Relaxed structures: amorphous SiO2/HfO2 with an oxide layer of 75% Al and 25% Yb

Each slab has the added oxide between SiO2 below and HfO2 above. Learned potentials melted, quenched and relaxed it. DFT then relaxed only its middle, for up to 12 steps.

A slab (Al6Hf24O108Si24Yb2), relaxed in r2SCAN:
164
Lattice="10.5 0 0 0 10.5 0 0 0 30" pbc="T T F"
O 4.485 0.013 5.396
O 4.401 7.62 5.459
O 4.502 2.638 5.943
O 2.312 8.982 6.036
Si 3.951 9.093 5.995
O 3.802 5.15 6.138
Si 5.057 1.201 6.393
O 6.688 1.162 6.558
Si 4.222 6.594 6.74
O 2.048 3.235 6.771
Si 3.596 3.694 6.787
O 0.42 6.954 7.173
Si 1.615 8.083 7.245
O 8.996 0.065 7.445
O 10.227 4.294 7.396
O 5.656 6.439 7.482
O 4.698 9.013 7.459
O 8.428 6.353 7.671
O 2.917 7.122 7.654
Si 7.608 0.792 7.874
O 4.47 0.941 7.91
Si 0.862 3.185 7.871
Si 9.959 5.845 7.912
O 0.916 9.347 8.046
O 0.477 1.61 8.054
Si 10.395 0.1 8.307
O 4.059 3.789 8.334
Si 6.963 6.134 8.374
Si 5.059 10.08 8.607
O 8.03 2.126 8.746
O 6.933 4.547 8.665
O 6.671 10.283 8.773
O 1.39 3.783 9.297
O 10.265 5.847 9.498
Si 7.253 3.264 9.59
O 6.717 6.955 9.788
Si 4.329 3.399 9.885
O 4.202 9.709 9.861
O 10.003 10.303 9.878
O 5.814 2.763 10.093
Si 0.833 4.942 10.312
O 3.423 2.139 10.385
O 4.253 4.793 10.736
O 8.204 3.494 10.869
O 1.958 5.882 10.927
O 1.261 0.998 11.265
Si 6.825 7.5 11.325
O 3.845 7.564 11.266
Si 4.377 9.089 11.331
Si 0.2 10.243 11.338
Si 3.445 5.981 11.54
O 6.011 8.951 11.539
Si 2.816 1.298 11.613
O 0.094 4.265 11.565
O 8.346 7.51 11.816
Si 9.151 3.861 12.1
O 0.877 9.054 12.131
O 3.503 10.305 12.087
O 9.415 0.26 12.383
O 6.231 6.662 12.655
O 2.946 2.289 12.873
O 8.407 4.905 13.057
O 3.594 5.777 13.121
O 9.517 2.708 13.225
Al 8 6.639 13.41
Al 7.989 10.118 13.428
O 6.597 0.641 13.534
Si 10.015 1.233 13.694
Yb 1.998 9.426 13.977
O 0.978 0.84 14.093
O 8.168 8.525 14.115
O 3.978 8.453 14.198
Si 3.463 2.131 14.394
O 5.016 2.667 14.398
Hf 4.891 6.658 14.357
O 3.561 0.546 14.747
O 8.92 0.52 14.706
Si 6.263 1.692 14.726
O 9.484 6.505 14.675
O 6.982 6.056 15.04
Yb 8.795 4.358 15.172
O 7.507 2.61 15.255
Si 9.272 8.005 15.266
O 0.151 8.822 15.368
O 2.571 2.973 15.454
O 10.091 2.579 15.868
O 4.368 5.483 15.87
Hf 4.408 9.666 16
O 5.886 0.808 16.089
O 5.556 8.043 16.079
Al 8.803 1.424 16.25
O 2.496 9.238 16.219
Al 1.227 2.498 16.513
Al 6.883 7.029 16.528
O 8.331 8.033 16.6
Hf 3.296 4.628 17.218
O 9.585 0.177 17.33
O 9.096 4.772 17.253
Hf 0.821 9.477 17.279
O 1.319 4.023 17.421
O 1.595 1.039 17.488
O 2.175 6.396 17.531
O 7.812 1.908 17.692
O 4.063 2.822 17.737
Hf 5.701 1.832 17.999
O 10.302 7.67 17.99
O 4.516 0.104 18.093
Hf 0.356 5.683 18.206
O 7.099 6.541 18.228
O 7.337 9.687 18.556
Hf 8.39 3.641 18.773
O 2.095 9.166 18.801
Al 8.648 0.457 18.857
O 4.821 7.866 18.901
Hf 8.491 8.033 18.91
O 6.495 3.996 19.076
O 3.966 5.335 19.066
Hf 2.776 0.895 19.151
Hf 2.855 7.338 19.229
O 9.209 1.931 19.744
O 9.67 4.785 19.742
Hf 5.723 6.058 19.663
O 6.298 1.167 19.784
Hf 5.699 9.536 19.795
O 9.474 9.616 19.841
O 1.14 6.401 19.922
O 1.563 2.883 19.96
O 4.013 2.132 20.354
O 1.44 0.366 20.535
O 6.793 7.89 20.474
O 3.914 10.077 20.595
O 9.195 7.18 20.76
O 3.601 7.145 21.11
Hf 0.192 1.909 21.154
Hf 2.859 3.505 21.404
Hf 10.432 5.473 21.578
O 6.226 5.644 21.592
Hf 5.592 1.8 21.662
Hf 10.215 8.883 21.672
O 6.434 10.286 21.787
O 1.889 5.156 21.932
Hf 2.793 0.065 22.167
O 9.983 3.49 22.213
Hf 7.655 7.108 22.248
O 9.941 0.322 22.309
O 2.041 1.993 22.339
O 4.675 3.617 22.441
O 7.463 2.196 22.505
O 1.508 9.12 22.47
O 0.421 7.031 22.718
Hf 2.512 7.189 22.722
O 8.597 8.787 22.866
O 4.509 0.807 22.991
O 8.719 5.53 22.954
Hf 8.231 0.446 23.425
O 3.629 8.921 23.422
Hf 5.549 9.373 23.404
Hf 5.316 5.33 23.464
Hf 8.355 3.573 23.639
O 6.114 7.401 23.574
O 3.562 6.061 23.966
O 6.701 4.331 24.438
O 8.954 1.917 24.544
O 6.789 10.254 24.595

A slab (Al6Hf24O108Si24Yb2), relaxed in r2SCAN:
164
Lattice="10.5 0 0 0 10.5 0 0 0 29" pbc="T T F"
O 0.985 2.749 5.444
O 1.237 5.369 5.571
O 4.037 5.784 5.642
O 2.121 0.061 5.818
O 10.129 0.573 5.819
O 2.299 7.861 5.796
O 9.185 4.072 6.027
Si 0.334 4.105 6.141
O 6.572 4.59 6.13
Si 2.515 6.272 6.119
O 8.583 8.67 6.123
Si 1.067 1.28 6.153
O 7.373 2.01 6.206
O 6.233 7.219 6.19
Si 5.492 5.781 6.456
Si 7.741 3.559 6.658
Si 1.964 9.177 6.693
Si 9.562 9.841 6.731
O 6.373 9.893 6.663
Si 7.108 8.425 6.822
Si 7.122 0.737 7.221
O 0.416 9.106 7.243
O 8.574 0.166 7.748
O 1.441 1.63 7.722
O 0.587 4.054 7.742
O 2.531 6.176 7.736
O 5.068 5.57 8.016
O 2.905 9.26 8.019
O 7.752 3.458 8.313
O 3.155 3.699 8.287
O 7.347 8.009 8.382
O 6.284 1.317 8.478
Si 1.657 3.068 8.458
Si 3.575 5.255 8.571
O 3.528 1.041 9.164
Si 2.655 10.228 9.332
O 9.647 1.972 9.467
Al 5.034 1.711 9.554
O 1.113 0.07 9.744
Si 8.355 2.889 9.755
Si 7.098 8.022 9.942
O 1.419 2.724 10.042
O 3.512 5.857 10.057
Si 0.422 1.434 10.336
O 5.548 8.039 10.328
O 7.775 9.453 10.392
O 4.986 3.097 10.595
O 7.752 6.709 10.578
O 8.614 4.189 10.687
O 3.236 9.525 10.742
O 5.508 0.349 10.8
O 7.624 1.773 10.854
Al 4.283 7.104 10.932
Si 7.129 0.222 11.114
Si 8.453 5.599 11.515
Si 4.172 10.439 11.764
O 10.498 1.093 11.861
O 9.868 6.253 11.905
Si 4.507 2.951 12.13
O 3.781 1.456 12.234
O 3.451 4.097 12.627
O 1.77 6.369 12.616
O 4.355 6.581 12.562
O 0.288 8.707 12.716
O 7.246 10.383 12.704
O 7.572 5.314 12.826
Si 0.325 7.1 12.915
O 4.58 9.467 12.923
O 5.862 3.001 13.111
Si 3.134 5.641 13.076
Al 0.372 10.409 13.11
Yb 7.867 1.611 13.746
O 1.911 0.25 13.896
Al 6.666 4.373 13.922
Yb 6.079 9.191 14.246
O 9.701 0.618 14.426
O 10.384 6.79 14.437
O 3.106 5.655 14.72
O 6.433 0.711 15.047
O 7.808 3.406 14.971
O 5.723 5.227 15.062
Si 2.407 0.01 15.38
Si 4.436 6.001 15.569
O 4.721 7.637 15.591
O 7.704 8.703 15.586
O 4.053 10.376 15.661
Al 9.951 6.065 15.863
O 1.777 9.133 15.961
Al 10.277 0.667 16.057
O 4.412 2.353 16.15
Si 5.351 1.034 16.208
O 10.439 4.389 16.153
O 1.516 1.1 16.383
O 8.324 5.891 16.568
Hf 8.169 3.902 16.9
O 4.17 5.413 17.116
O 9.628 1.943 17.195
O 9.886 9.846 17.215
O 10.208 7.25 17.327
Hf 8.221 8.313 17.308
O 6.482 2.115 17.368
Hf 4.434 8.588 17.36
O 5.585 10.37 17.457
Hf 0.757 3.365 17.649
O 2.755 7.427 17.578
Hf 4.758 3.458 17.8
O 6.268 7.736 17.756
Hf 1.224 8.762 17.831
O 2.724 2.924 18.015
O 6.6 4.521 18.018
O 3.118 9.883 18.251
O 9.425 4.212 18.532
O 1.26 5.027 18.661
O 7.949 9.951 18.801
Hf 9.636 0.693 18.957
Hf 6.499 0.875 19.002
Hf 2.573 1.106 19.004
Hf 2.956 6.029 18.985
Hf 9.958 6.042 19.044
Hf 6.153 6.176 19.026
O 0.904 10.233 19.22
O 4.603 1.869 19.38
O 0.774 2.169 19.419
O 8.112 6.975 19.369
O 8.074 1.976 19.534
O 4.505 4.812 19.454
O 1.031 7.396 19.536
O 4.5 7.456 19.459
O 2.764 0.917 21.115
O 6.273 0.92 21.112
O 9.774 0.92 21.108
O 2.761 6.169 21.116
O 6.271 6.174 21.112
O 9.768 6.173 21.119
O 2.766 3.441 21.314
O 6.269 3.445 21.305
O 9.767 3.447 21.306
O 2.776 8.694 21.311
O 6.276 8.697 21.303
O 9.779 8.695 21.311
Hf 1.015 2.327 21.598
Hf 4.519 2.329 21.6
Hf 8.02 2.329 21.593
Hf 1.025 7.577 21.605
Hf 4.525 7.58 21.598
Hf 8.025 7.58 21.599
Hf 2.767 4.912 22.7
Hf 6.27 4.914 22.694
Hf 9.768 4.913 22.7
Hf 2.777 10.163 22.7
Hf 6.278 10.162 22.695
Hf 9.778 10.165 22.695
O 1.02 0.952 23.069
O 4.522 0.954 23.068
O 8.029 0.954 23.063
O 1.013 3.761 23.126
O 4.521 3.765 23.125
O 8.017 3.763 23.122
O 1.019 6.202 23.076
O 4.518 6.204 23.066
O 8.016 6.206 23.072
O 1.03 9.01 23.132
O 4.531 9.012 23.126
O 8.025 9.013 23.124

A slab (Al6Hf24O108Si24Yb2), relaxed in r2SCAN:
164
Lattice="10.5 0 0 0 10.5 0 0 0 28" pbc="T T F"
O 5.09 1.649 5.046
O 3.092 10.142 5.029
O 2.459 2.173 5.062
O 7.808 2.2 5.311
O 2.63 7.328 5.335
Si 3.602 1.123 5.531
O 10.441 2.784 5.626
O 6.095 4.151 5.573
O 2.141 4.635 5.719
O 9.418 0.23 5.789
Si 6.279 2.517 5.763
O 0.182 6.115 5.781
Si 3.26 8.761 5.879
Si 1.507 3.139 5.958
Si 9.194 1.832 6.088
Si 1.749 6.162 6.112
O 4.846 8.746 6.102
O 8.343 5.433 6.218
O 9.32 8.074 6.346
O 6.265 6.781 6.518
Si 6.777 5.261 6.563
O 7.219 9.412 6.641
Si 9.443 6.507 6.717
Si 8.832 9.543 6.742
Si 6.088 8.315 7.008
O 3.617 1.126 7.162
O 6.202 2.205 7.362
O 2.619 8.9 7.357
O 1.699 2.822 7.553
O 8.988 1.961 7.712
O 1.749 6.509 7.719
O 6.53 4.688 8.063
Si 3.077 2.262 8.189
O 9.324 9.931 8.241
O 4.138 3.494 8.289
O 9.465 6.393 8.349
Si 5.746 3.326 8.44
Si 2.61 7.685 8.431
O 5.972 8.357 8.641
O 3.969 6.852 8.745
Si 9.371 0.961 8.969
Si 10.224 7.548 9.292
O 1.248 7.972 9.409
O 2.809 1.556 9.602
Si 4.886 7.749 9.738
O 0.242 1.287 9.773
O 6.011 2.764 9.876
O 8.159 1.025 9.998
O 3.638 8.753 10.163
O 9.485 8.361 10.389
Si 1.63 1.232 10.682
O 5.254 6.863 11.031
O 7.703 6.895 11.097
O 1.718 10.193 11.208
Si 5.861 3.07 11.451
Si 7.812 0.729 11.557
O 6.634 4.516 11.55
Si 8.374 8.282 11.611
Si 2.788 9.024 11.624
O 7.429 9.611 11.569
O 4.314 3.297 11.823
Si 6.489 6.101 11.8
O 1.859 2.331 11.883
O 6.614 1.744 12.02
O 2.156 7.598 12.161
O 9.067 0.968 12.504
O 3.853 9.665 12.591
Si 2.93 3.337 12.711
O 2.246 4.853 12.752
O 9.072 8.039 12.988
O 6.597 6.255 13.406
Si 2.122 6.422 13.377
O 8.925 3.715 13.693
Al 9.181 1.966 13.915
Al 7.544 4.754 14.137
O 3.334 2.859 14.193
O 0.677 6.412 14.178
Al 4.315 10.177 14.157
O 6.124 3.832 14.321
O 5.368 1.047 14.421
O 3.349 6.697 14.37
O 0.32 2.017 14.626
O 0.41 9.565 14.636
O 5.587 9.097 14.718
Hf 9.735 8.099 14.823
Al 4.976 2.723 14.98
Al 6.753 0.039 15.116
Al 1.204 0.545 15.12
O 7.915 1.533 15.065
Yb 0.004 4.374 15.071
Yb 5.287 7.045 15.118
O 8.576 5.761 15.249
O 2.917 10.322 15.211
O 8.174 9.386 15.346
O 4.398 4.959 16.489
O 5.439 2.456 16.709
O 1.403 4.661 16.686
O 6.6 0.315 16.918
O 1.279 0.408 16.879
Hf 7.679 2.359 16.937
O 6.693 7.479 16.878
O 1.529 7.685 16.922
O 4.054 7.731 16.861
O 9.344 7.731 16.884
O 9.474 3.624 16.968
O 7.015 4.309 17.057
Hf 2.691 9.364 17.091
Hf 2.873 6.016 17.198
Hf 8.055 5.965 17.285
Hf 8.087 9.447 17.442
O 8.988 0.896 17.606
Hf 5.278 4.181 18.239
O 4.217 9.828 18.254
Hf 0.352 4.224 18.372
Hf 0.209 0.569 18.529
Hf 5.236 1.068 18.45
Hf 0.203 7.629 18.483
Hf 5.414 7.649 18.499
O 9.56 5.863 18.592
O 4.118 2.616 18.798
O 4.183 5.953 18.759
O 9.576 9.305 18.802
O 1.022 2.411 18.892
O 6.851 2.355 18.88
O 1.56 5.925 18.906
O 6.736 6.024 18.929
O 1.575 9.382 18.895
O 6.776 9.198 18.956
O 0.333 0.676 20.567
O 5.583 0.671 20.578
O 0.328 4.171 20.567
O 5.578 4.165 20.581
O 0.331 7.673 20.569
O 5.58 7.662 20.58
O 2.862 0.67 20.762
O 8.111 0.668 20.772
O 2.858 4.175 20.765
O 8.105 4.166 20.78
O 2.86 7.673 20.765
O 8.108 7.668 20.775
Hf 1.745 2.422 21.046
Hf 1.744 5.923 21.048
Hf 1.745 9.422 21.049
Hf 6.994 2.416 21.067
Hf 6.994 5.917 21.067
Hf 6.997 9.418 21.062
Hf 4.328 0.669 22.159
Hf 9.586 0.669 22.157
Hf 4.327 4.17 22.161
Hf 9.586 4.167 22.159
Hf 4.327 7.669 22.161
Hf 9.584 7.669 22.158
O 0.381 2.422 22.524
O 5.624 2.416 22.539
O 0.38 5.92 22.525
O 5.625 5.914 22.539
O 0.379 9.424 22.523
O 5.623 9.418 22.53
O 3.181 2.421 22.575
O 8.438 2.416 22.592
O 3.181 5.923 22.58
O 8.44 5.92 22.589
O 3.181 9.421 22.583
O 8.438 9.42 22.589

A slab (Al6Hf24O108Si24Yb2), relaxed in r2SCAN:
164
Lattice="10.5 0 0 0 10.5 0 0 0 29" pbc="T T F"
O 4.387 8.602 5.429
O 2.157 7.042 5.569
O 7.006 9.18 5.594
O 1.742 9.541 5.647
O 4.971 0.527 5.839
O 9.665 8.575 5.856
Si 2.89 8.423 6.004
Si 5.517 9.542 6.146
O 10.315 5.756 6.249
O 5.868 2.868 6.284
O 2.182 4.626 6.309
O 10.125 0.453 6.377
O 7.888 6.806 6.353
Si 8.16 8.385 6.428
O 8.047 4.34 6.453
Si 1.388 6 6.546
Si 0.329 9.527 6.466
O 3.144 2.26 6.592
Si 4.702 1.822 6.75
O 0.4 2.81 6.767
Si 8.85 5.644 6.917
Si 1.938 3.24 7.071
Si 7.188 3.207 7.175
Si 9.874 1.693 7.348
O 8.286 2.009 7.331
O 3.113 8.473 7.621
O 5.635 9.435 7.759
O 8.072 8.752 8.022
O 0.643 9.047 8.004
O 1.496 6.551 8.078
O 4.987 1.571 8.343
O 8.966 5.626 8.541
Si 1.843 8.073 8.546
O 6.578 3.609 8.645
O 1.97 3.516 8.656
O 10.328 1.296 8.833
Si 6.776 9.222 8.886
Si 5.455 2.7 9.385
O 4.195 3.598 9.679
O 7.186 0.01 9.768
O 6.071 8.16 9.902
Si 2.685 3.206 10.05
Si 9 6.114 10.134
O 1.884 8.132 10.136
Si 0.654 1.091 10.209
O 2.221 1.63 10.254
O 9.758 7.57 10.362
O 7.407 6.077 10.46
O 0.324 10.083 10.632
O 4.649 5.937 10.677
O 5.68 1.944 10.772
Si 6.021 6.821 10.796
Si 0.491 8.504 10.954
Si 6.794 0.832 11.123
O 2.539 4.233 11.323
O 9.688 5.174 11.323
O 0.083 2.049 11.375
O 7.993 1.875 11.48
Si 3.601 5.398 11.841
Si 9.325 1.962 12.341
O 6.296 10.378 12.284
O 5.978 7.14 12.397
O 2.786 6.576 12.498
O 0.756 8.377 12.516
Si 9.368 4.978 12.945
O 4.533 4.81 13.11
O 9.311 0.593 13.23
O 7.931 5.57 13.208
O 9.516 3.314 13.26
Al 2.133 7.85 13.41
Yb 5.632 8.896 13.539
Al 6.273 5.714 13.675
O 10.389 5.48 14.137
O 3.556 8.799 14.097
Al 4.297 3.698 14.549
O 6.285 4.066 14.519
Si 8.458 0.314 14.572
O 2.717 2.774 14.673
O 7.434 9.548 14.681
O 7.63 1.698 14.852
O 6.164 7.09 14.869
O 1.602 7.659 15.077
O 5.019 2.086 15.184
Yb 0.702 3.557 15.161
Si 6.517 2.723 15.363
O 9.549 8.459 15.748
O 9.566 0.469 15.752
O 1.652 5.219 16.012
Hf 0.099 6.658 16.021
Hf 7.631 7.851 15.963
O 4.336 4.551 16.14
Hf 3.016 8.712 16.097
Hf 3.13 1.466 16.229
O 1.804 10.287 16.241
O 8.556 6.14 16.33
O 9.472 3.393 16.389
O 4.523 9.985 16.515
Al 0.058 9.78 16.778
O 6.903 3.112 16.923
Al 3.09 5.504 16.898
O 1.535 2.435 16.985
Hf 8.68 1.632 17.296
O 7.175 0.45 17.375
O 3.332 7.206 17.414
O 0.51 8.23 17.634
O 6.749 8.283 17.706
O 4.21 2.099 17.759
Al 5.856 9.924 17.753
Hf 8.722 4.699 17.855
O 0.045 5.725 17.877
Hf 5.288 3.908 18.029
O 10.145 0.5 18.092
O 6.705 5.353 18.33
O 3.635 4.995 18.524
Hf 0.835 2.126 18.857
O 9.2 2.936 18.887
O 2.225 0.78 19.166
Hf 10.437 7.225 19.305
O 5.122 10.297 19.272
Hf 7.187 7.098 19.445
O 8.816 5.902 19.525
Hf 3.525 6.637 19.644
Hf 4.008 1.331 19.678
O 8.806 8.388 19.711
O 5.265 3.107 19.811
O 1.825 3.457 19.827
O 5.262 7.454 19.864
O 1.845 7.59 19.893
O 0.085 5.082 21.372
O 3.585 5.083 21.373
O 7.087 5.079 21.372
O 0.093 10.333 21.368
O 3.592 10.328 21.368
O 7.087 10.331 21.371
O 0.086 2.557 21.566
O 3.588 2.554 21.559
O 7.084 2.554 21.564
O 0.082 7.805 21.567
O 3.586 7.803 21.569
O 7.09 7.801 21.561
Hf 1.837 3.672 21.852
Hf 5.335 3.674 21.854
Hf 8.835 3.671 21.854
Hf 1.835 8.919 21.851
Hf 5.339 8.919 21.853
Hf 8.836 8.921 21.852
Hf 0.088 1.084 22.952
Hf 3.589 1.084 22.95
Hf 7.085 1.086 22.954
Hf 0.081 6.334 22.957
Hf 3.583 6.333 22.959
Hf 7.087 6.335 22.956
O 1.834 5.038 23.328
O 5.333 5.041 23.329
O 8.834 5.042 23.327
O 1.841 10.288 23.323
O 5.34 10.291 23.325
O 8.84 10.294 23.32
O 1.84 2.23 23.375
O 5.334 2.235 23.382
O 8.834 2.234 23.381
O 1.83 7.48 23.381
O 5.339 7.483 23.38
O 8.832 7.486 23.387

A slab (Al6Hf24O108Si24Yb2), relaxed in r2SCAN:
164
Lattice="10.5 0 0 0 10.5 0 0 0 29" pbc="T T F"
O 2.104 0.169 5.519
O 1.002 2.716 5.456
O 2.278 7.878 5.478
O 9.487 4.816 5.573
O 1.642 5.239 5.585
O 3.65 2.209 5.721
O 10.461 9.365 5.78
Si 0.465 4.179 5.998
Si 2.14 1.703 6.071
Si 1.547 9.244 6.06
O 7.857 9.764 6.127
O 6.905 5.936 6.221
O 4.192 6.049 6.163
Si 2.596 6.413 6.183
O 9.032 7.354 6.164
O 5.622 3.816 6.32
Si 8.516 5.862 6.434
O 6.033 1.217 6.493
Si 9.152 8.893 6.592
Si 4.952 2.414 6.669
Si 5.515 5.344 6.836
Si 6.982 0.121 7.195
O 0.287 3.91 7.588
O 2.01 1.713 7.707
O 2.138 6.531 7.738
O 1.738 9.137 7.663
O 8.753 5.523 7.998
O 6.092 9.52 8.025
O 8.085 0.843 8.178
O 4.447 2.524 8.219
O 9.304 9.105 8.227
O 5.449 5.414 8.472
O 3.814 0.083 8.587
Si 2.284 7.912 8.56
Si 3.244 1.565 8.749
Si 9.769 4.477 8.688
O 3.886 8.082 8.809
Si 4.805 9.402 8.996
Si 9.07 10.412 9.171
O 9.139 3.197 9.385
O 10.422 0.654 9.704
O 10.381 5.5 9.839
O 6.691 3.482 9.917
Si 5.655 4.709 9.919
O 1.561 7.651 9.984
O 2.44 1.74 10.154
O 4.276 4.16 10.539
O 5.131 9.571 10.527
O 8.282 9.791 10.469
Si 8.089 3.095 10.604
Si 1.025 1.193 10.832
Si 0.924 6.318 10.753
O 6.275 5.742 11.018
O 2.019 5.194 11.07
O 8.023 1.637 11.229
O 0.381 2.45 11.663
Si 8.058 0.159 11.834
O 8.66 3.96 11.847
Si 3.352 4.68 11.765
O 1.417 10.47 11.801
Si 5.468 9.381 12.05
O 0.564 7.081 12.159
O 6.055 7.921 12.306
O 4.066 6.055 12.378
Si 5.68 6.342 12.394
O 6.561 10.476 12.474
Si 9.963 3.36 12.669
Yb 1.917 8.82 12.815
O 3.187 3.546 12.868
O 4.234 9.644 13.049
O 9.095 10.308 12.971
O 0.148 4.703 13.254
O 6.272 6.017 13.845
O 9.563 2.515 13.992
Hf 10.306 6.463 14.111
O 8.534 7.678 14.151
O 0.401 8.514 14.271
Al 9.325 9.271 14.315
Al 2.966 2.809 14.389
O 3.294 1.051 14.462
Al 5.012 10.449 14.528
Al 6.864 7.477 14.661
O 2.714 8.987 15.033
O 6.213 9.131 14.963
O 6.129 1.217 15.162
O 1.514 6.253 15.25
O 1.561 3.339 15.328
O 9.285 5.443 15.546
Si 2.725 0.026 15.65
O 4.076 3.597 15.586
Hf 9.974 3.388 15.709
O 8.881 9.918 15.896
O 7.657 3.637 16.009
Al 2.101 7.682 16.086
Hf 5.868 2.933 16.281
O 6.795 6.815 16.329
O 1.435 0.487 16.366
O 4.177 10.423 16.414
Hf 2.464 4.716 16.566
Al 7.806 5.359 16.554
Hf 7.052 10.301 16.574
O 3.468 6.62 16.837
O 9.815 2.118 17.106
O 0.593 4.644 17.382
O 1.084 8.311 17.364
O 5.922 4.767 17.519
Yb 10.269 0.113 17.579
O 5.936 8.924 17.633
O 6.089 1.472 17.664
Hf 5.27 7.015 17.762
O 8.185 0.134 18.308
O 3.085 3.978 18.3
O 8.431 5.462 18.251
Hf 4.44 10.177 18.476
O 3.117 1.108 18.831
O 3.516 8.473 18.845
Hf 10.153 4.691 19.067
Hf 6.829 4.673 19.345
Hf 1.517 8.232 19.283
Hf 7.24 1.485 19.401
O 8.352 3.232 19.456
O 5.79 6.444 19.602
O 0.565 9.887 19.63
Hf 2.752 2.728 19.718
O 0.492 6.474 19.744
O 5.718 3.041 19.835
O 0.79 3.142 19.805
O 5.787 10.483 19.858
O 7.119 1.354 21.441
O 7.122 4.861 21.443
O 7.12 8.353 21.448
O 1.872 1.358 21.453
O 1.875 4.856 21.459
O 1.872 8.351 21.453
O 4.592 1.347 21.641
O 9.848 1.357 21.642
O 4.598 4.85 21.65
O 9.849 4.853 21.647
O 4.596 8.347 21.647
O 9.847 8.354 21.641
Hf 0.466 3.105 21.941
Hf 5.709 3.098 21.925
Hf 0.466 6.604 21.938
Hf 5.715 6.6 21.935
Hf 0.464 10.104 21.932
Hf 5.71 10.099 21.93
Hf 3.128 1.346 23.038
Hf 8.375 1.353 23.026
Hf 3.131 4.847 23.043
Hf 8.376 4.853 23.03
Hf 3.128 8.345 23.038
Hf 8.379 8.354 23.029
O 1.836 3.098 23.416
O 7.084 3.106 23.392
O 1.836 6.605 23.415
O 7.085 6.605 23.409
O 1.836 10.103 23.404
O 7.084 10.109 23.399
O 4.28 3.093 23.46
O 9.524 3.102 23.462
O 4.28 6.595 23.465
O 9.525 6.605 23.456
O 4.279 10.096 23.463
O 9.525 10.104 23.455

A slab (Al6Hf24O108Si24Yb2), relaxed in r2SCAN:
164
Lattice="10.5 0 0 0 10.5 0 0 0 29" pbc="T T F"
O 3.56 4.599 5.417
O 1.228 3.155 5.62
O 5.62 2.829 5.743
O 6.222 5.467 5.671
O 1.014 5.761 5.77
O 0.452 0.403 6.014
O 6.392 0.08 6.128
Si 5.069 4.354 6.064
Si 2.032 4.522 6.069
O 8.871 6.285 6.085
O 6.923 8.059 6.192
O 0.21 8.219 6.275
Si 7.275 6.494 6.426
Si 0.953 1.858 6.581
Si 10.4 6.647 6.571
Si 6.131 1.59 6.695
Si 10.399 9.663 6.947
Si 7.186 9.444 7.007
O 8.786 9.761 7.118
O 2.431 1.623 7.19
O 7.603 1.926 7.254
O 10.278 2.245 7.635
O 4.848 4.446 7.67
O 2.263 4.556 7.681
O 5.017 1.381 7.849
O 8.531 4.134 8.01
O 7.056 6.276 8.018
Si 8.781 2.547 8.142
O 0.083 6.417 8.181
Si 3.51 1.493 8.383
O 0.661 9.747 8.393
O 6.623 9.384 8.542
Si 3.548 4.322 8.64
Si 7.683 5.137 8.949
O 3.064 0.186 9.192
O 3.448 2.837 9.287
O 8.705 1.999 9.649
Si 10.176 6.506 9.725
O 3.65 5.37 9.859
Si 0.826 9.183 9.893
O 6.699 4.413 10.017
O 8.716 5.899 9.953
O 10.213 8.055 10.179
O 2.343 8.601 10.238
Si 6.514 9.306 10.158
O 0.767 5.672 10.534
O 4.985 9.658 10.506
Si 3.415 9.823 10.492
O 7.617 10.322 10.739
O 0.627 10.427 10.909
Si 8.056 1.349 10.971
O 6.643 7.956 11.076
O 6.732 2.173 11.365
Si 3.904 5.13 11.45
Si 6.39 3.746 11.493
O 0.33 3.402 11.727
O 4.783 3.804 11.681
O 3.055 0.025 11.92
Si 0.939 4.885 11.914
O 4.751 6.376 12.044
O 9.088 1.435 12.207
O 2.523 4.888 12.238
Si 1.465 10.465 12.318
Si 5.818 7.539 12.425
Si 10.329 2.304 12.804
O 7.06 4.366 12.815
O 1.064 1.303 13.1
O 0.15 5.59 13.123
O 1.184 9.161 13.167
O 4.88 8.55 13.298
O 6.938 7.01 13.519
O 8.857 9.216 13.848
O 6.215 0.352 14.027
O 9.889 2.935 14.183
Al 6.752 5.249 14.312
Al 0.046 8.961 14.413
Al 4.742 9.945 14.401
O 1.999 6.894 14.518
Si 0.603 6.141 14.575
Al 7.752 10.303 14.595
Al 8.153 7.646 14.793
O 9.969 7.313 14.893
O 5.104 5.184 14.957
Yb 3.898 6.925 15.178
O 4.134 0.839 15.399
Yb 5.85 2.122 15.423
Al 8.95 2.659 15.544
O 7.487 3.695 15.514
O 7.705 6.123 15.619
O 8.037 1.161 15.655
O 0.604 5.014 15.706
O 4.346 8.911 15.824
O 7.479 9.016 15.883
O 0.511 9.747 15.865
O 9.77 2.952 17.071
Hf 7.406 4.859 17.221
O 2.915 6.387 17.228
O 5.939 0.985 17.303
O 5.58 3.521 17.279
Hf 4.094 10.343 17.277
O 2.344 1.01 17.454
O 2.453 3.779 17.602
Hf 0.527 4.494 17.577
O 5.834 6.109 17.559
Hf 7.481 10.077 17.633
O 9.282 5.602 17.686
Hf 0.843 10.102 17.704
O 9.377 0.303 17.842
Hf 4.152 4.829 17.909
O 2.726 9.098 18.18
O 5.594 9.159 18.265
O 0.4 8.293 18.54
O 7.951 8.378 18.624
O 7.703 3.28 18.702
Hf 9.378 2.018 18.947
Hf 2.301 7.329 18.878
Hf 5.879 2.247 18.987
Hf 2.406 2.253 19.027
Hf 9.403 7.05 19.024
Hf 6.077 7.416 19.03
O 0.536 3.226 19.214
O 4.183 0.919 19.339
O 4.205 3.487 19.414
O 0.77 5.945 19.35
O 0.732 0.78 19.497
O 7.507 0.827 19.453
O 7.587 6.054 19.519
O 4.147 6.328 19.462
O 2.401 2.002 21.096
O 5.904 2.006 21.093
O 9.395 2.008 21.097
O 2.417 7.251 21.089
O 5.91 7.255 21.089
O 9.403 7.256 21.095
O 2.409 4.724 21.288
O 5.909 4.726 21.291
O 9.409 4.73 21.299
O 2.406 9.976 21.285
O 5.91 9.979 21.284
O 9.408 9.978 21.287
Hf 0.657 0.592 21.578
Hf 4.157 0.593 21.573
Hf 7.657 0.597 21.576
Hf 0.662 5.839 21.578
Hf 4.161 5.842 21.575
Hf 7.658 5.845 21.581
Hf 2.407 3.256 22.681
Hf 5.906 3.256 22.681
Hf 9.405 3.257 22.685
Hf 2.412 8.504 22.674
Hf 5.91 8.507 22.673
Hf 9.409 8.509 22.679
O 4.156 1.962 23.048
O 0.666 7.21 23.045
O 4.165 7.213 23.047
O 0.651 1.96 23.051
O 7.65 1.964 23.054
O 0.661 4.402 23.111
O 4.155 4.405 23.107
O 7.656 4.407 23.11
O 7.655 7.215 23.053
O 0.659 9.651 23.104
O 4.159 9.655 23.099
O 7.661 9.658 23.101
